Relaxed structures: P63mc BeO(10-10) on Cmme Pb2OClF(001)

6 cells of BeO(10-10) on 2 of Pb2OClF(001), with [2-42-3] along [1-10]; the film is strained by +4.9% and −3.3% in the plane and +0.2% along its normal. The learned potential PET-MAD placed the film on the substrate, for up to three pairs of terminations. DFT then relaxed up to 6 Å on each side of the interface, with the rest of the substrate held and the rest of the film rigid, and the same atoms of each slab alone.

The interface (84 Be, 16 Cl, 16 F, 100 O and 32 Pb atoms), relaxed in r2SCAN+rVV10:
248
Lattice="-2.8633 6.2337 0 -8.5898 -6.2337 0 0 0 51.84" pbc="T T F"
F -9.99 -0.018 6.606
F -4.263 -0.018 6.606
Pb -5.599 -1.282 8.002
Pb -8.711 1.283 8.001
Pb -2.984 1.283 8.001
Pb -2.736 4.951 8.002
Cl -8.589 -3.114 8.129
Cl -5.725 3.12 8.129
O -7.158 0 9.193
O -1.432 0 9.193
O -10.021 0.002 9.354
O -4.294 0.002 9.354
Cl -5.721 -3.104 10.542
Cl -2.857 3.129 10.542
Pb -8.639 -4.932 10.569
Pb -8.541 -1.303 10.568
Pb -2.814 -1.303 10.568
Pb -5.776 1.301 10.569
F -10.021 0 12.189
F -7.158 0 12.189
F -4.295 0 12.189
F -1.432 0 12.189
Cl -8.59 -3.117 13.777
Pb -5.726 -1.303 13.784
Pb -8.59 1.303 13.784
Pb -2.863 1.303 13.784
Cl -5.726 3.117 13.777
Pb -2.863 4.931 13.784
O -10.021 0 15.056
O -7.158 0 15.056
O -4.295 0 15.056
O -1.432 0 15.056
Pb -8.59 -4.931 16.328
Cl -5.726 -3.117 16.336
Pb -8.59 -1.303 16.328
Pb -2.863 -1.303 16.328
Pb -5.726 1.303 16.328
Cl -2.863 3.117 16.336
F -10.021 0 17.924
F -7.158 0 17.924
F -4.295 0 17.924
F -1.432 0 17.924
Cl -8.59 -3.117 19.511
Pb -5.726 -1.303 19.519
Pb -8.59 1.303 19.519
Pb -2.863 1.303 19.519
Cl -5.726 3.117 19.511
Pb -2.863 4.931 19.519
O -10.021 0 20.791
O -7.158 0 20.791
O -4.295 0 20.791
O -1.432 0 20.791
Pb -8.59 -4.931 22.063
Cl -5.726 -3.117 22.07
Pb -8.59 -1.303 22.063
Pb -2.863 -1.303 22.063
Pb -5.726 1.303 22.063
Cl -2.863 3.117 22.07
F -10.021 0 23.658
F -7.158 0 23.658
F -4.295 0 23.658
F -1.432 0 23.658
Pb -5.743 -1.291 25.222
Pb -8.629 1.304 25.24
Pb -2.814 1.288 25.298
Cl -5.79 3.029 25.297
Pb -2.926 4.947 25.334
Cl -8.583 -3.007 25.415
O -9.998 0.02 26.548
O -7.178 0.015 26.533
O -4.366 0.015 26.484
O -1.465 -0.008 26.693
Cl -2.931 3.104 27.492
Pb -5.684 1.344 27.687
Pb -8.616 -1.243 27.777
Cl -5.779 -3.114 27.878
Pb -2.998 -1.29 27.913
Pb -8.55 -4.97 27.966
F -3.589 0.75 29.026
F -10.829 -0.768 29.063
O -7.193 0.258 30.491
Be -4.083 0.605 30.541
O -9.591 1.302 30.541
O -5.268 4.463 30.544
Be -2.279 4.827 30.531
O -9.098 -3.906 30.555
O -4.81 -0.809 30.55
O -2.889 3.39 30.599
Be -6.072 -3.556 30.692
Be -8.48 -2.534 30.818
Be -6.551 1.617 30.795
Be -1.77 -0.422 30.908
O -6.975 -2.382 31.243
Be -3.865 -1.833 31.234
O -9.355 -1.328 31.249
Be -6.229 -0.814 31.189
Be -8.64 0.222 31.193
O -5.055 1.772 31.215
Be -1.968 2.326 31.236
O -7.45 2.811 31.248
Be -4.308 3.346 31.201
Be -8.149 -4.972 31.267
O -3.155 5.958 31.342
O -2.669 0.748 31.353
O -6.017 -0.288 32.83
O -8.396 0.75 32.833
O -7.916 -4.437 32.859
Be -7.207 -2.909 32.889
Be -9.614 -1.86 32.864
O -3.629 -1.333 32.852
Be -2.925 0.225 32.899
Be -5.284 1.243 32.851
Be -7.692 2.283 32.881
O -1.708 2.836 32.865
O -4.114 3.868 32.856
Be -3.379 5.399 32.896
Be -9.351 -4.442 33.631
O -5.776 -2.889 33.63
O -8.162 -1.848 33.625
Be -5.053 -1.318 33.616
O -10.54 -0.806 33.646
Be -7.436 -0.286 33.614
Be -9.819 0.75 33.624
O -3.877 1.272 33.644
O -6.254 2.296 33.62
Be -3.144 2.837 33.62
Be -5.53 3.867 33.624
O -1.481 0.226 33.656
O -9.12 -3.928 35.173
Be -6.011 -3.41 35.184
Be -8.397 -2.371 35.184
Be -10.784 -1.332 35.184
O -4.825 -0.811 35.173
Be -1.716 -0.293 35.184
O -7.211 0.228 35.173
Be -4.103 0.746 35.184
O -9.597 1.267 35.173
Be -6.489 1.785 35.184
O -2.916 3.345 35.173
O -5.302 4.384 35.173
Be -8.161 -4.966 35.965
O -6.969 -2.369 35.977
Be -3.866 -1.85 35.965
O -9.355 -1.33 35.977
Be -6.252 -0.811 35.965
Be -8.638 0.228 35.965
O -2.674 0.748 35.977
O -5.06 1.787 35.977
Be -1.957 2.306 35.965
O -7.446 2.826 35.977
Be -4.343 3.345 35.965
O -3.151 5.943 35.977
O -7.926 -4.447 37.506
Be -7.204 -2.89 37.518
Be -9.59 -1.851 37.518
O -3.632 -1.33 37.506
O -6.018 -0.291 37.506
Be -2.909 0.227 37.518
O -8.404 0.748 37.506
Be -5.295 1.266 37.518
Be -7.682 2.305 37.518
O -1.723 2.825 37.506
O -4.109 3.864 37.506
Be -3.387 5.421 37.518
Be -9.354 -4.447 38.299
O -5.776 -2.889 38.31
O -8.162 -1.85 38.31
Be -5.059 -1.33 38.299
O -10.548 -0.811 38.31
Be -7.445 -0.291 38.299
O -1.481 0.228 38.31
Be -9.831 0.748 38.299
O -3.867 1.267 38.31
O -6.253 2.306 38.31
Be -3.15 2.826 38.299
Be -5.536 3.865 38.299
O -9.12 -3.928 39.84
O -4.825 -0.811 39.84
O -7.211 0.228 39.84
O -9.597 1.267 39.84
O -2.916 3.345 39.84
O -5.302 4.384 39.84
Be -6.011 -3.41 39.851
Be -8.397 -2.371 39.851
Be -10.784 -1.332 39.851
Be -1.716 -0.293 39.851
Be -4.103 0.746 39.851
Be -6.489 1.785 39.851
Be -8.161 -4.966 40.632
O -6.969 -2.369 40.644
Be -3.866 -1.85 40.632
O -9.355 -1.33 40.644
Be -6.252 -0.811 40.632
Be -8.638 0.228 40.632
O -2.674 0.748 40.644
O -5.06 1.787 40.644
Be -1.957 2.306 40.632
O -7.446 2.826 40.644
Be -4.343 3.345 40.632
O -3.151 5.943 40.644
O -7.925 -4.442 42.178
Be -7.198 -2.877 42.192
Be -9.584 -1.838 42.192
O -3.63 -1.325 42.178
O -6.016 -0.286 42.178
Be -2.903 0.24 42.192
O -8.402 0.753 42.178
Be -5.289 1.279 42.192
Be -7.675 2.318 42.192
O -1.721 2.831 42.178
O -4.107 3.87 42.178
Be -3.38 5.435 42.192
Be -9.361 -4.466 42.919
Be -5.067 -1.349 42.919
Be -7.453 -0.31 42.919
Be -9.839 0.729 42.919
Be -3.158 2.807 42.919
Be -5.544 3.846 42.919
O -5.772 -2.877 42.958
O -8.158 -1.838 42.958
O -10.544 -0.799 42.958
O -1.477 0.24 42.958
O -3.863 1.279 42.958
O -6.249 2.318 42.958
O -9.119 -3.919 44.548
O -4.824 -0.803 44.548
O -7.21 0.236 44.548
O -9.597 1.275 44.548
O -2.916 3.353 44.548
O -5.302 4.392 44.548
Be -6.004 -3.393 44.607
Be -8.39 -2.354 44.607
Be -10.776 -1.315 44.607
Be -1.709 -0.276 44.607
Be -4.095 0.763 44.607
Be -6.481 1.802 44.607
Be -8.23 -5.123 45.021
Be -3.935 -2.006 45.021
Be -6.321 -0.967 45.021
Be -8.707 0.072 45.021
Be -2.026 2.15 45.021
Be -4.412 3.189 45.021
O -6.952 -2.322 45.243
O -9.338 -1.283 45.243
O -2.657 0.795 45.243
O -5.043 1.834 45.243
O -7.429 2.873 45.243
O -3.134 5.99 45.243

The strained slab of P63mc BeO(10-10) alone (84 Be and 84 O atoms), relaxed in r2SCAN+rVV10:
168
Lattice="-2.8633 6.2337 0 -8.5898 -6.2337 0 0 0 28" pbc="T T F"
O -9.109 -3.888 6.658
O -4.816 -0.771 6.658
O -7.201 0.268 6.658
O -9.587 1.306 6.658
O -2.906 3.385 6.658
O -5.292 4.424 6.658
Be -6.096 -3.572 6.869
Be -8.482 -2.533 6.869
Be -1.802 -0.455 6.869
Be -4.188 0.584 6.868
Be -6.574 1.622 6.868
Be -2.279 4.739 6.869
Be -8.163 -4.962 7.285
O -6.988 -2.374 7.347
Be -3.868 -1.844 7.285
O -9.374 -1.335 7.347
Be -6.254 -0.806 7.286
Be -8.64 0.233 7.285
O -2.693 0.744 7.347
O -5.079 1.782 7.347
Be -1.959 2.311 7.285
O -7.465 2.821 7.347
Be -4.346 3.35 7.286
O -3.171 5.938 7.347
O -7.934 -4.443 8.949
O -3.639 -1.326 8.949
O -6.025 -0.287 8.95
O -8.411 0.752 8.95
O -1.73 2.83 8.95
Be -7.227 -2.915 8.981
Be -9.613 -1.876 8.981
Be -2.933 0.202 8.981
Be -5.318 1.241 8.981
Be -7.705 2.28 8.981
O -4.116 3.869 8.95
Be -3.41 5.397 8.981
Be -9.358 -4.44 9.712
O -5.791 -2.892 9.725
O -8.177 -1.853 9.725
Be -5.063 -1.323 9.712
O -10.563 -0.814 9.725
Be -7.45 -0.284 9.712
O -1.496 0.225 9.725
Be -9.836 0.755 9.712
O -3.882 1.264 9.725
O -6.268 2.303 9.725
Be -3.155 2.833 9.712
Be -5.541 3.872 9.712
O -9.132 -3.931 11.265
Be -6.023 -3.413 11.277
Be -8.409 -2.374 11.277
Be -10.795 -1.335 11.277
O -4.837 -0.814 11.265
Be -1.728 -0.296 11.277
O -7.223 0.225 11.265
Be -4.114 0.743 11.277
O -9.609 1.264 11.265
Be -6.5 1.782 11.277
O -2.928 3.342 11.265
O -5.314 4.381 11.265
Be -8.172 -4.97 12.057
O -6.981 -2.372 12.069
Be -3.877 -1.853 12.057
O -9.367 -1.333 12.069
Be -6.264 -0.814 12.057
Be -8.65 0.225 12.057
O -2.686 0.745 12.069
O -5.072 1.783 12.069
Be -1.969 2.303 12.057
O -7.458 2.822 12.069
Be -4.355 3.342 12.057
O -3.163 5.939 12.069
O -7.938 -4.451 13.599
Be -7.216 -2.893 13.61
Be -9.602 -1.854 13.61
O -3.643 -1.334 13.599
O -6.03 -0.295 13.599
Be -2.921 0.223 13.61
O -8.416 0.744 13.599
Be -5.307 1.262 13.61
Be -7.694 2.301 13.61
O -1.735 2.822 13.599
O -4.121 3.861 13.599
Be -3.399 5.418 13.61
Be -9.366 -4.45 14.391
O -5.788 -2.892 14.402
O -8.174 -1.853 14.402
Be -5.071 -1.333 14.391
O -10.56 -0.814 14.402
Be -7.457 -0.294 14.391
O -1.493 0.225 14.402
Be -9.843 0.745 14.391
O -3.879 1.264 14.402
O -6.265 2.303 14.402
Be -3.162 2.822 14.391
Be -5.548 3.861 14.391
O -9.132 -3.931 15.932
Be -6.023 -3.413 15.944
Be -8.409 -2.374 15.944
Be -10.795 -1.335 15.944
O -4.837 -0.814 15.932
Be -1.728 -0.296 15.944
O -7.223 0.225 15.932
Be -4.114 0.743 15.944
O -9.609 1.264 15.932
Be -6.5 1.782 15.944
O -2.928 3.342 15.932
O -5.314 4.381 15.932
Be -8.172 -4.97 16.724
O -6.981 -2.372 16.736
Be -3.877 -1.853 16.724
O -9.367 -1.333 16.736
Be -6.264 -0.814 16.724
Be -8.65 0.225 16.724
O -2.686 0.745 16.736
O -5.072 1.783 16.736
Be -1.969 2.303 16.724
O -7.458 2.822 16.736
Be -4.355 3.342 16.724
O -3.163 5.939 16.736
O -7.937 -4.445 18.27
Be -7.21 -2.88 18.284
Be -9.596 -1.841 18.284
O -3.642 -1.328 18.27
O -6.028 -0.289 18.27
Be -2.915 0.237 18.284
O -8.414 0.75 18.27
Be -5.301 1.276 18.284
Be -7.687 2.315 18.284
O -1.733 2.828 18.27
O -4.119 3.867 18.27
Be -3.392 5.432 18.284
Be -9.373 -4.469 19.011
Be -5.079 -1.352 19.011
Be -7.465 -0.313 19.011
Be -9.851 0.725 19.011
Be -3.17 2.803 19.011
Be -5.556 3.842 19.011
O -5.784 -2.88 19.05
O -8.17 -1.841 19.05
O -10.556 -0.802 19.05
O -1.489 0.237 19.05
O -3.875 1.276 19.05
O -6.261 2.315 19.05
O -9.131 -3.923 20.64
O -4.836 -0.806 20.64
O -7.222 0.233 20.64
O -9.608 1.272 20.64
O -2.927 3.35 20.64
O -5.314 4.389 20.64
Be -6.016 -3.397 20.7
Be -8.402 -2.358 20.7
Be -10.788 -1.319 20.7
Be -1.721 -0.28 20.7
Be -4.107 0.759 20.7
Be -6.493 1.798 20.7
Be -8.242 -5.126 21.113
Be -3.947 -2.009 21.113
Be -6.333 -0.97 21.113
Be -8.719 0.069 21.113
Be -2.038 2.147 21.113
Be -4.424 3.186 21.113
O -6.964 -2.325 21.335
O -9.35 -1.286 21.335
O -2.669 0.792 21.335
O -5.055 1.831 21.335
O -7.441 2.87 21.335
O -3.146 5.987 21.335
